Relaxed structures: Ni2In3 with Pt on 3 of 8 Ni sites

The cell and atoms relaxed within their starting symmetry. The learned potential PET-MAD chose the sites of any additives.

The crystal (In12Ni5Pt3), relaxed in r2SCAN:
20
Lattice="6.9983 0.0007 0.0007 2.7261 6.4427 0.0011 2.8495 1.8887 8.252" pbc="T T T"
Pt 4.937 1.726 0.293
In 2.707 3.402 0.703
In 5.6 6.744 1.352
Pt 7.661 1.957 1.741
In 5.546 3.76 2.061
Ni 3.546 5.462 2.371
In 8.231 6.96 2.822
In 8.515 4.09 3.419
Ni 6.155 5.63 3.843
In 4.203 7.356 4.16
Pt 6.365 2.678 4.465
In 4.082 4.294 4.86
In 4.249 1.302 5.49
Ni 9.018 2.89 5.893
In 7.008 4.706 6.169
Ni 4.979 6.391 6.476
In 9.686 7.913 6.925
In 9.915 5.023 7.469
Ni 7.607 6.584 7.944
In 5.606 8.283 8.209
